Relaxed structures from a DFT study of a vacancy of Ge next to a vacancy of Si in SiGe (F-43m)

They can include metastable forms and reference structures, such as a clean host or a free molecule. Learned potentials proposed many of the starting structures, and made any amorphous part.

A periodic cell (127 Ge and 127 Si atoms, charge -3, net moment 1 μB), relaxed in DD-r2SCAN (7.7% exact exchange):
254
Lattice="-11.077 11.077 11.077 11.077 -11.077 11.077 11.077 11.077 -11.077" pbc="T T T"
Si 6.928 9.686 -6.918
Si 12.461 9.69 -6.915
Ge 13.848 5.544 -5.532
Ge 11.069 8.299 -5.534
Ge 8.32 11.073 -5.525
Si 6.921 6.907 -4.159
Si 4.16 9.686 -4.158
Si 6.925 12.465 -4.155
Si 4.152 15.234 -4.153
Si 15.234 4.156 -4.149
Si 12.463 6.93 -4.14
Si 9.715 9.693 -4.126
Ge 13.845 2.767 -2.766
Ge 5.521 5.512 -2.797
Ge 11.069 5.534 -2.772
Ge 8.305 8.299 -2.772
Ge 5.542 11.075 -2.769
Ge 2.77 13.847 -2.766
Si 15.231 1.382 -1.383
Si 1.392 4.146 -1.392
Si 6.921 4.144 -1.408
Si 18.003 4.146 -1.392
Si 12.46 4.156 -1.381
Si 4.158 6.91 -1.395
Si 9.696 6.927 -1.38
Si 1.392 9.689 -1.392
Si 6.93 9.692 -1.381
Si 4.156 12.461 -1.383
Si 1.381 15.232 -1.381
Ge 0.004 2.769 -0.001
Ge 5.536 2.761 -0.014
Ge 11.069 2.763 -0.008
Ge 16.615 2.769 0.003
Ge 2.769 5.534 -0.001
Ge 8.303 5.53 -0.01
Ge 13.84 5.546 0.006
Ge 0.014 8.302 -0.007
Ge 5.538 8.302 -0.004
Ge 11.083 8.312 0.009
Ge 2.769 11.077 0.003
Ge 8.319 11.079 0.001
Ge -0.009 13.852 0.006
Ge 5.545 13.863 -0.016
Ge 2.775 16.623 -0.008
Si 1.389 1.38 1.38
Si 6.921 1.382 1.378
Si 12.457 1.382 1.381
Si 18.004 1.383 1.386
Si 4.157 4.149 1.38
Si -1.382 4.151 1.384
Si 9.688 4.151 1.384
Si 15.231 4.159 1.388
Si 1.387 6.92 1.384
Si 6.927 6.921 1.384
Si 12.461 6.934 1.399
Si 4.155 9.688 1.386
Si 9.714 9.708 1.4
Si 1.378 12.461 1.388
Si 6.93 12.471 1.378
Si -1.396 15.231 1.399
Si 4.156 15.235 1.381
Si 1.387 18.004 1.384
Si -1.383 20.764 1.384
Ge 2.773 -2.765 2.77
Ge 8.307 -2.77 2.772
Ge 0.002 -0.001 2.771
Ge 5.531 0.007 2.77
Ge 11.075 -0.006 2.77
Ge 16.614 -0.005 2.767
Ge -2.769 2.771 2.777
Ge 2.752 2.786 2.771
Ge 8.303 2.765 2.77
Ge 13.842 2.769 2.767
Ge 5.539 5.536 2.771
Ge 11.073 5.538 2.769
Ge -0.049 5.586 2.772
Ge 2.766 8.307 2.777
Ge 8.317 8.31 2.766
Ge -0.02 11.085 2.768
Ge 5.543 11.078 2.767
Ge 2.769 13.849 2.767
Ge 0 16.619 2.769
Si -1.474 7.012 4.121
Si 1.371 9.7 4.147
Si 4.158 -4.15 4.158
Si 6.918 -1.381 4.157
Si 12.462 -1.394 4.153
Si -1.379 1.386 4.162
Si 4.142 1.395 4.159
Si 9.688 1.38 4.158
Si 15.229 1.383 4.153
Si 1.356 4.181 4.155
Si 6.925 4.154 4.162
Si 12.456 4.152 4.158
Si 4.152 6.917 4.162
Si 9.71 6.94 4.161
Si 6.928 9.687 4.159
Si -1.4 12.476 4.164
Si 4.155 12.462 4.153
Si 1.385 15.236 4.158
Si -1.402 17.982 4.161
Ge -2.945 11.071 5.351
Ge 8.312 -5.536 5.543
Ge 5.537 -2.764 5.55
Ge 11.074 -2.774 5.543
Ge 16.613 -2.783 5.531
Ge 8.302 0 5.549
Ge 13.845 -0.004 5.54
Ge 11.071 2.767 5.545
Ge 16.616 2.773 5.536
Ge 8.316 5.546 5.543
Ge 13.848 5.536 5.539
Ge -2.793 5.579 5.524
Ge -0.041 8.331 5.524
Ge 11.12 8.347 5.519
Ge 2.765 11.076 5.536
Ge 8.32 11.079 5.531
Ge 0.002 13.844 5.539
Ge 5.542 13.847 5.54
Ge -2.809 16.572 5.519
Ge 2.768 0.002 5.552
Ge 0.001 2.776 5.553
Ge 5.536 2.77 5.552
Ge 2.761 5.536 5.553
Ge 5.542 8.295 5.552
Si -4.202 7.029 6.819
Si -1.491 9.74 6.819
Si -4.202 12.476 6.847
Si 6.927 -4.152 6.932
Si 12.471 -4.168 6.911
Si 4.157 -1.379 6.944
Si 9.69 -1.389 6.932
Si 6.917 1.38 6.944
Si 12.458 1.381 6.928
Si -1.399 4.18 6.91
Si 9.685 4.152 6.937
Si 1.358 6.936 6.91
Si 12.467 6.934 6.917
Si 4.15 9.689 6.922
Si 9.708 9.693 6.918
Si 1.381 12.463 6.924
Si 6.929 12.454 6.919
Si -1.396 15.225 6.917
Si 1.395 1.389 6.952
Si 4.149 4.142 6.952
Si 6.922 6.9 6.951
Ge 5.535 -5.531 8.32
Ge 11.08 -5.543 8.303
Ge 2.766 -2.759 8.333
Ge 8.301 -2.764 8.328
Ge 13.849 -2.776 8.301
Ge 5.541 -0.004 8.345
Ge 11.069 0.003 8.32
Ge -2.765 2.779 8.301
Ge 8.297 2.772 8.333
Ge 0.001 5.537 8.309
Ge 11.08 5.546 8.305
Ge -5.534 5.592 8.255
Ge -2.79 8.328 8.263
Ge 2.759 8.303 8.302
Ge 8.316 8.309 8.306
Ge -5.535 11.073 8.269
Ge -0.054 11.072 8.255
Ge 5.539 11.073 8.308
Ge -2.792 13.82 8.27
Ge 0.038 -0.007 8.357
Ge 2.794 2.743 8.363
Ge 5.545 5.5 8.357
Si 9.7 -4.162 9.689
Si 4.157 -4.138 9.713
Si 6.925 -1.387 9.736
Si -1.372 1.396 9.698
Si 9.676 1.381 9.713
Si 1.389 4.149 9.706
Si -4.156 4.186 9.661
Si -6.925 6.936 9.674
Si -1.4 6.938 9.663
Si 4.141 6.91 9.698
Si 9.688 6.918 9.697
Si -4.164 9.701 9.673
Si 1.352 9.694 9.661
Si 6.923 9.685 9.696
Si -6.919 12.457 9.662
Si -1.398 12.463 9.674
Si 1.456 -1.363 9.786
Si 4.182 1.355 9.784
Si 6.901 4.082 9.786
Ge 8.313 -5.553 11.07
Ge 5.513 -2.749 11.128
Ge 8.287 0.024 11.128
Ge 0.039 2.739 11.099
Ge -2.76 5.539 11.067
Ge 2.799 5.498 11.099
Ge 8.303 5.532 11.086
Ge -5.533 8.309 11.068
Ge -0.002 8.297 11.067
Ge 5.535 8.295 11.079
Ge 11.085 8.312 11.067
Ge -8.301 11.079 11.063
Ge -2.771 11.071 11.068
Ge 2.752 11.07 11.061
Ge 8.313 11.077 11.073
Ge 2.893 -0.041 11.257
Ge 5.578 2.644 11.257
Si 6.928 -4.163 12.431
Si 9.701 -1.39 12.431
Si 1.472 1.428 12.533
Si -1.363 4.149 12.453
Si 4.11 4.065 12.533
Si -4.15 6.923 12.456
Si 1.389 6.9 12.453
Si 6.906 6.9 12.477
Si -6.921 9.694 12.455
Si -1.385 9.688 12.456
Si 4.143 9.684 12.455
Si 4.396 -1.36 12.766
Si 6.898 1.141 12.766
Ge 5.53 -5.519 13.845
Ge 2.774 -2.76 13.847
Ge 8.187 -2.649 13.794
Ge 0.046 0.011 13.849
Ge -2.754 2.77 13.845
Ge 8.297 2.764 13.847
Ge -5.534 5.54 13.847
Ge 5.527 5.491 13.849
Ge 2.768 8.292 13.845
Ge 8.304 8.298 13.843
Ge 0.022 5.516 13.859
Ge 2.961 2.575 14.053
Si 6.55 -1.012 14.649
Si 6.915 -6.91 15.224
Si 4.139 -4.139 15.241
Si -1.359 1.385 15.228
Si 1.447 4.09 15.174
Si -4.146 4.153 15.23
Si -1.377 6.915 15.224
Si 4.153 6.897 15.228
Si 1.475 -1.31 15.261
Si 6.847 4.062 15.261
Ge 5.545 -2.594 16.428
Ge 2.963 0.198 16.486
Ge 5.339 2.573 16.486
Ge 0.029 2.778 16.605
Ge 2.76 5.508 16.605
Si 4.139 -1.337 17.924
Si 1.437 1.365 17.943
Si 4.174 4.101 17.943
Si -1.371 4.144 17.988
Ge 2.794 -2.746 19.346
Ge 0.026 0.016 19.357
Ge -2.763 2.766 19.378
Ge 2.765 2.773 19.363
Si 1.394 -1.383 20.746
Si -1.373 1.38 20.759

A periodic cell (127 Ge and 127 Si atoms, charge -2), relaxed in r2SCAN:
254
Lattice="-11.0935 11.0935 11.0935 11.0935 -11.0935 11.0935 11.0935 11.0935 -11.0935" pbc="T T T"
Si 6.935 9.702 -6.931
Si 12.477 9.704 -6.932
Ge 13.863 5.548 -5.543
Ge 11.088 8.312 -5.544
Ge 8.324 11.092 -5.541
Ge 5.547 13.871 -5.545
Si 15.255 4.168 -4.152
Si 6.932 6.916 -4.166
Si 12.482 6.938 -4.15
Si 4.162 9.702 -4.162
Si 6.936 12.482 -4.157
Si 9.715 9.706 -4.148
Ge 13.863 2.776 -2.772
Ge 5.534 5.523 -2.797
Ge 11.088 5.544 -2.776
Ge 8.319 8.312 -2.776
Ge 5.547 11.092 -2.773
Ge 2.77 13.87 -2.772
Si 15.252 1.388 -1.386
Si 1.391 4.155 -1.394
Si 6.932 4.153 -1.404
Si 12.482 4.17 -1.381
Si 4.161 6.922 -1.398
Si 9.714 6.938 -1.382
Si 1.385 9.705 -1.387
Si 6.936 9.705 -1.387
Si 4.158 12.481 -1.386
Ge 0.001 2.775 -0.002
Ge 5.544 2.769 -0.01
Ge 11.088 2.775 -0.008
Ge 16.638 2.778 0.002
Ge 2.771 5.545 -0.002
Ge 8.319 5.543 -0.008
Ge 13.868 5.565 0.009
Ge -0.003 8.321 0.001
Ge 5.545 8.315 -0.005
Ge 11.105 8.328 0.008
Ge 2.769 11.095 0.002
Ge 8.326 11.091 0.001
Ge 5.548 13.872 -0.004
Ge 2.771 16.645 -0.008
Si 1.388 1.384 1.382
Si 6.935 1.389 1.382
Si 12.477 1.388 1.384
Si 18.028 1.388 1.386
Si -1.387 4.161 1.385
Si 4.162 4.158 1.382
Si 9.715 4.172 1.386
Si 15.256 4.17 1.391
Si 1.385 6.933 1.385
Si 6.936 6.933 1.385
Si 12.516 6.979 1.406
Si 4.158 9.705 1.386
Si 9.72 9.716 1.396
Si 1.376 12.477 1.391
Si 6.938 12.483 1.385
Si 4.158 15.256 1.384
Si 1.374 18.018 1.386
Si -1.387 20.797 1.385
Ge 0 0 2.772
Ge 5.546 0 2.772
Ge 11.093 -0.001 2.773
Ge 16.64 -0.001 2.774
Ge -2.776 2.778 2.776
Ge 2.769 2.777 2.772
Ge 8.324 2.779 2.772
Ge 13.865 2.778 2.773
Ge 5.547 5.547 2.772
Ge -0.016 5.562 2.775
Ge 11.111 5.568 2.771
Ge 2.769 8.322 2.776
Ge 8.326 8.321 2.771
Ge -0.02 11.094 2.774
Ge 5.548 11.094 2.774
Ge 2.768 13.868 2.773
Ge -0.022 16.622 2.771
Ge 2.767 19.409 2.772
Si -1.416 6.963 4.149
Si 4.159 -4.16 4.161
Si 6.934 -1.388 4.161
Si 12.481 -1.392 4.158
Si -1.388 1.388 4.161
Si 4.158 1.389 4.161
Si 9.706 1.387 4.161
Si 15.251 1.387 4.162
Si 1.378 4.168 4.159
Si 6.936 4.163 4.162
Si 12.481 4.167 4.163
Si 4.158 6.934 4.161
Si 9.722 6.947 4.164
Si 1.376 9.711 4.158
Si 6.938 9.705 4.163
Si -1.418 12.478 4.159
Si 4.159 12.482 4.162
Si 1.379 15.252 4.163
Si -1.401 18.011 4.164
Ge 8.322 -5.548 5.549
Ge 11.094 -2.776 5.549
Ge 16.638 -2.783 5.543
Ge -0.002 2.776 5.55
Ge 2.77 5.548 5.55
Ge -2.783 5.565 5.545
Ge 8.328 5.552 5.549
Ge 13.874 5.559 5.539
Ge -0.019 8.329 5.545
Ge 11.13 8.348 5.529
Ge -2.858 11.08 5.479
Ge 2.768 11.092 5.548
Ge 8.33 11.095 5.543
Ge -0.013 13.859 5.539
Ge -2.802 16.603 5.529
Ge 5.544 -2.771 5.551
Ge 2.772 -0.001 5.551
Ge 8.318 0.002 5.551
Ge 13.863 -0.002 5.551
Ge 5.547 2.775 5.551
Ge 11.091 2.776 5.55
Ge 5.548 8.315 5.552
Ge 5.548 13.871 5.551
Si 6.935 -4.16 6.935
Si 12.485 -4.167 6.928
Si 4.162 -1.382 6.944
Si 9.707 -1.389 6.935
Si 1.387 1.389 6.941
Si 6.928 1.384 6.944
Si 12.472 1.385 6.942
Si -1.392 4.17 6.931
Si 4.157 4.159 6.941
Si 9.701 4.158 6.943
Si 15.25 4.167 6.933
Si 1.376 6.938 6.931
Si 6.934 6.924 6.945
Si 12.486 6.944 6.928
Si -4.179 6.979 6.897
Si -1.433 9.726 6.897
Si 4.158 9.704 6.937
Si 9.723 9.708 6.927
Si -4.221 12.498 6.861
Si 1.379 12.483 6.933
Si 6.938 12.478 6.932
Si -1.398 15.247 6.928
Ge 8.322 -8.319 8.319
Ge 5.544 -5.532 8.336
Ge 11.094 -5.548 8.319
Ge 2.775 -2.764 8.339
Ge 8.318 -2.772 8.323
Ge 13.865 -2.776 8.319
Ge 0.018 -0.003 8.342
Ge 5.546 0 8.34
Ge 11.078 0.002 8.335
Ge -2.766 2.775 8.325
Ge 2.781 2.765 8.333
Ge 8.311 2.771 8.339
Ge 0.002 5.544 8.326
Ge 5.549 5.528 8.342
Ge -5.545 5.568 8.302
Ge 11.095 5.552 8.318
Ge -2.782 8.328 8.308
Ge 2.771 8.312 8.325
Ge 8.328 8.321 8.317
Ge -5.549 11.096 8.291
Ge -0.022 11.091 8.302
Ge 5.547 11.093 8.32
Ge -2.802 13.849 8.283
Si 6.935 -6.932 9.707
Si 9.709 -4.163 9.704
Si 4.17 -4.131 9.736
Si 6.94 -1.393 9.72
Si -1.371 1.39 9.72
Si 4.161 1.385 9.738
Si 9.677 1.376 9.736
Si -4.16 4.172 9.698
Si 1.392 4.154 9.718
Si 12.47 4.158 9.712
Si -6.937 6.947 9.691
Si -1.392 6.938 9.7
Si 4.156 6.917 9.72
Si 9.702 6.926 9.711
Si -4.17 9.716 9.693
Si 1.374 9.706 9.698
Si 6.935 9.704 9.707
Si -6.934 12.48 9.686
Si -1.401 12.483 9.691
Si 1.423 -1.368 9.753
Si 6.914 4.124 9.752
Ge 8.318 -5.544 11.095
Ge 5.536 -2.722 11.145
Ge 8.269 0.01 11.145
Ge 0.036 2.755 11.122
Ge 11.075 2.771 11.103
Ge -2.766 5.543 11.094
Ge 2.791 5.51 11.122
Ge 8.311 5.534 11.102
Ge -5.545 8.321 11.087
Ge 0.003 8.312 11.094
Ge 5.548 8.313 11.095
Ge 11.096 8.321 11.086
Ge -8.317 11.095 11.084
Ge -2.775 11.091 11.087
Ge 2.767 11.092 11.089
Ge 8.325 11.095 11.089
Ge 2.841 -0.013 11.177
Ge 5.559 2.706 11.177
Si 6.94 -4.147 12.474
Si 9.693 -1.393 12.474
Si 1.459 1.404 12.541
Si 4.142 4.087 12.541
Si 9.661 4.124 12.499
Si -1.37 4.153 12.482
Si -4.159 6.933 12.477
Si 1.393 6.916 12.482
Si 6.923 6.92 12.49
Si -6.937 9.705 12.476
Si -1.387 9.705 12.477
Si 4.157 9.702 12.478
Si 4.374 -1.222 12.646
Si 6.768 1.173 12.645
Ge 5.546 -5.527 13.867
Ge 2.841 -2.69 13.854
Ge 8.268 -2.722 13.878
Ge 0.029 0.002 13.869
Ge 8.236 2.706 13.854
Ge -2.764 2.769 13.869
Ge -5.546 5.547 13.867
Ge 0.023 5.523 13.879
Ge 5.544 5.517 13.869
Ge -2.769 8.315 13.869
Ge 2.777 8.31 13.869
Ge 8.318 8.313 13.865
Ge 2.924 2.622 14.048
Si 6.768 -1.222 15.039
Si 1.437 4.11 15.234
Si 6.928 -6.923 15.251
Si 4.161 -4.129 15.252
Si 1.459 -1.326 15.271
Si -1.367 1.386 15.254
Si 6.872 4.087 15.271
Si -4.156 4.158 15.252
Si -1.376 6.922 15.252
Si 4.16 6.913 15.254
Ge 2.924 0.181 16.489
Ge 5.365 2.622 16.489
Ge 5.559 -2.69 16.573
Ge 0.018 2.777 16.644
Ge 2.769 5.529 16.644
Si 4.142 -1.326 17.954
Si 1.437 1.367 17.977
Si 4.179 4.11 17.977
Si -1.38 4.155 18.022
Ge 2.791 -2.745 19.377
Ge 0.023 0.012 19.39
Ge 2.769 2.777 19.396
Si 1.393 -1.385 20.783
Si -1.376 1.385 20.789

A periodic cell (127 Ge and 127 Si atoms, charge -3, net moment 1 μB), relaxed in r2SCAN:
254
Lattice="-11.0935 11.0935 11.0935 11.0935 -11.0935 11.0935 11.0935 11.0935 -11.0935" pbc="T T T"
Si 6.938 9.701 -6.929
Ge 13.868 5.552 -5.541
Ge 11.087 8.313 -5.542
Ge 8.331 11.09 -5.535
Ge 5.547 13.871 -5.549
Si 15.256 4.163 -4.155
Si 6.932 6.917 -4.165
Si 4.166 9.7 -4.164
Si 6.936 12.483 -4.161
Si 4.158 15.257 -4.16
Si 12.482 6.941 -4.147
Si 9.727 9.707 -4.134
Ge 13.866 2.772 -2.77
Ge 5.53 5.52 -2.801
Ge 11.086 5.543 -2.776
Ge 8.318 8.312 -2.776
Ge 5.55 11.092 -2.774
Ge 2.774 13.867 -2.77
Si 15.253 1.384 -1.385
Si 6.931 4.15 -1.411
Si 1.395 4.151 -1.397
Si 12.479 4.163 -1.383
Si 18.03 4.153 -1.393
Si 4.164 6.921 -1.398
Si 9.711 6.937 -1.383
Si 1.393 9.703 -1.393
Si 6.939 9.706 -1.384
Si 4.162 12.479 -1.385
Si 1.383 15.254 -1.383
Ge 0.004 2.773 -0.002
Ge 5.544 2.765 -0.015
Ge 11.086 2.768 -0.008
Ge 16.639 2.774 0.003
Ge 2.773 5.542 -0.002
Ge 8.315 5.538 -0.011
Ge 13.861 5.556 0.007
Ge 0.011 8.315 -0.006
Ge 5.545 8.314 -0.004
Ge 11.099 8.324 0.008
Ge 2.772 11.094 0.003
Ge 8.331 11.095 0.001
Ge 5.552 13.882 -0.015
Ge 2.778 16.647 -0.009
Si 1.391 1.383 1.381
Si 6.931 1.384 1.38
Si 12.475 1.384 1.383
Si 18.03 1.386 1.388
Si -1.384 4.158 1.385
Si 4.163 4.155 1.381
Si 9.702 4.157 1.385
Si 15.254 4.166 1.39
Si 1.388 6.93 1.385
Si 6.937 6.931 1.386
Si 12.48 6.945 1.402
Si 4.16 9.703 1.388
Si 9.727 9.721 1.401
Si 1.38 12.479 1.39
Si 6.94 12.489 1.381
Si -1.399 15.253 1.402
Si 4.162 15.258 1.383
Si 1.389 18.031 1.385
Si -1.385 20.796 1.386
Ge 2.777 -2.769 2.773
Ge 8.321 -2.775 2.776
Ge 0.002 0 2.774
Ge 5.54 0.006 2.774
Ge 11.091 -0.005 2.774
Ge 16.639 -0.004 2.771
Ge -2.773 2.776 2.78
Ge 2.757 2.789 2.774
Ge 8.315 2.769 2.773
Ge 13.863 2.773 2.772
Ge 5.547 5.544 2.774
Ge 11.09 5.546 2.772
Ge -0.046 5.592 2.776
Ge 2.77 8.319 2.78
Ge 8.328 8.322 2.77
Ge -0.021 11.101 2.772
Ge 5.55 11.094 2.771
Ge 2.773 13.87 2.772
Ge 0 16.643 2.772
Si -1.471 7.017 4.128
Si 4.164 -4.156 4.164
Si 1.387 -1.388 4.167
Si 6.929 -1.383 4.163
Si 12.48 -1.395 4.159
Si -1.382 1.388 4.167
Si 4.149 1.397 4.165
Si 9.702 1.382 4.164
Si 15.252 1.385 4.16
Si 1.36 4.186 4.16
Si 6.934 4.159 4.167
Si 12.475 4.159 4.164
Si 4.158 6.928 4.167
Si 9.722 6.947 4.167
Si 1.373 9.714 4.153
Si 6.939 9.702 4.165
Si -1.405 12.494 4.168
Si 4.161 12.481 4.16
Si 1.387 15.258 4.164
Si -1.401 18.011 4.167
Ge -2.942 11.085 5.37
Ge 16.638 -2.786 5.54
Ge 13.865 -0.004 5.548
Ge 13.869 5.545 5.546
Ge -2.796 5.586 5.533
Ge -0.04 8.342 5.533
Ge 11.132 8.355 5.528
Ge 2.769 11.092 5.544
Ge 8.332 11.095 5.54
Ge 0.001 13.864 5.546
Ge 5.55 13.868 5.548
Ge -2.809 16.601 5.528
Ge 8.324 -5.545 5.552
Ge 5.546 -2.768 5.558
Ge 11.091 -2.778 5.552
Ge 2.772 0.002 5.56
Ge 8.314 0 5.558
Ge 0.001 2.78 5.56
Ge 5.544 2.774 5.56
Ge 11.087 2.771 5.553
Ge 2.766 5.545 5.56
Ge 8.327 5.552 5.551
Ge 5.55 8.308 5.559
Si -4.207 7.034 6.836
Si -1.488 9.753 6.836
Si 6.937 -4.158 6.942
Si 12.489 -4.174 6.922
Si 9.704 -1.391 6.942
Si 12.476 1.383 6.939
Si -1.4 4.185 6.921
Si 9.699 4.158 6.947
Si 1.361 6.946 6.921
Si 12.485 6.943 6.927
Si 4.156 9.704 6.933
Si 9.722 9.707 6.928
Si -4.212 12.498 6.852
Si 1.383 12.482 6.934
Si 6.939 12.473 6.93
Si -1.397 15.248 6.927
Si 4.164 -1.381 6.954
Si 1.397 1.391 6.96
Si 6.927 1.382 6.954
Si 4.155 4.149 6.96
Si 6.932 6.912 6.959
Ge 11.097 -5.551 8.315
Ge 5.543 -5.538 8.333
Ge 2.771 -2.763 8.346
Ge 8.313 -2.767 8.341
Ge 13.869 -2.78 8.314
Ge 11.084 0.003 8.333
Ge -2.768 2.782 8.315
Ge 8.309 2.775 8.346
Ge 0.001 5.545 8.322
Ge -5.542 5.597 8.27
Ge 11.097 5.553 8.317
Ge -2.793 8.339 8.278
Ge 2.764 8.314 8.315
Ge 8.327 8.322 8.318
Ge -5.545 11.091 8.278
Ge -0.051 11.088 8.27
Ge 5.548 11.09 8.32
Ge -2.798 13.841 8.28
Ge 0.035 -0.006 8.366
Ge 5.549 -0.003 8.357
Ge 2.798 2.748 8.372
Ge 5.552 5.51 8.366
Si 9.713 -4.167 9.704
Si 4.165 -4.142 9.729
Si -1.373 1.397 9.714
Si 9.688 1.381 9.729
Si -4.162 4.19 9.678
Si 1.392 4.154 9.721
Si -6.935 6.947 9.688
Si -1.401 6.947 9.679
Si 4.149 6.919 9.714
Si 9.702 6.929 9.711
Si -4.171 9.717 9.685
Si 1.356 9.708 9.678
Si 6.933 9.7 9.71
Si -6.93 12.476 9.676
Si -1.401 12.481 9.688
Si 1.453 -1.364 9.796
Si 6.935 -1.389 9.751
Si 4.187 1.359 9.796
Si 6.91 4.093 9.796
Ge 8.324 -5.559 11.088
Ge 5.52 -2.748 11.148
Ge 8.295 0.026 11.148
Ge 0.041 2.743 11.118
Ge 11.084 2.779 11.1
Ge -2.763 5.547 11.084
Ge 2.803 5.505 11.118
Ge 8.315 5.54 11.102
Ge -5.541 8.322 11.083
Ge -0.001 8.309 11.084
Ge 5.544 8.308 11.095
Ge 11.101 8.324 11.083
Ge -8.313 11.096 11.078
Ge -2.776 11.087 11.083
Ge 2.757 11.087 11.079
Ge 8.325 11.094 11.089
Ge 2.893 -0.042 11.265
Ge 5.588 2.653 11.266
Si 6.938 -4.166 12.453
Si 9.712 -1.392 12.453
Si -1.365 4.155 12.473
Si -4.156 6.934 12.474
Si 1.391 6.91 12.473
Si 6.918 6.913 12.495
Si -6.931 9.709 12.473
Si -1.388 9.702 12.474
Si 4.15 9.699 12.474
Si 1.474 1.424 12.552
Si 4.122 4.072 12.552
Si 4.4 -1.347 12.78
Si 6.893 1.146 12.78
Ge 8.204 -2.657 13.823
Ge 5.539 -5.527 13.866
Ge 2.78 -2.759 13.864
Ge 0.043 0.007 13.87
Ge -2.759 2.773 13.866
Ge 8.305 2.766 13.864
Ge -5.542 5.548 13.867
Ge 0.024 5.522 13.881
Ge 5.538 5.502 13.87
Ge 2.773 8.305 13.866
Ge 8.318 8.311 13.864
Ge 2.965 2.581 14.075
Si 6.575 -1.029 14.709
Si 6.926 -6.921 15.246
Si 1.45 4.096 15.203
Si -1.378 6.924 15.248
Si 4.146 -4.143 15.262
Si 1.472 -1.319 15.283
Si -1.361 1.387 15.251
Si 6.865 4.074 15.283
Si -4.152 4.159 15.252
Si 4.159 6.907 15.25
Ge 5.554 -2.606 16.464
Ge 2.961 0.196 16.497
Ge 5.35 2.584 16.497
Ge 0.028 2.78 16.632
Ge 2.766 5.518 16.632
Si 4.142 -1.336 17.946
Si 1.44 1.363 17.968
Si 4.183 4.106 17.967
Si -1.374 4.15 18.015
Ge 2.798 -2.75 19.373
Ge 0.026 0.016 19.386
Ge -2.768 2.771 19.407
Ge 2.77 2.776 19.388
Si 1.396 -1.385 20.776
Si -1.375 1.382 20.789
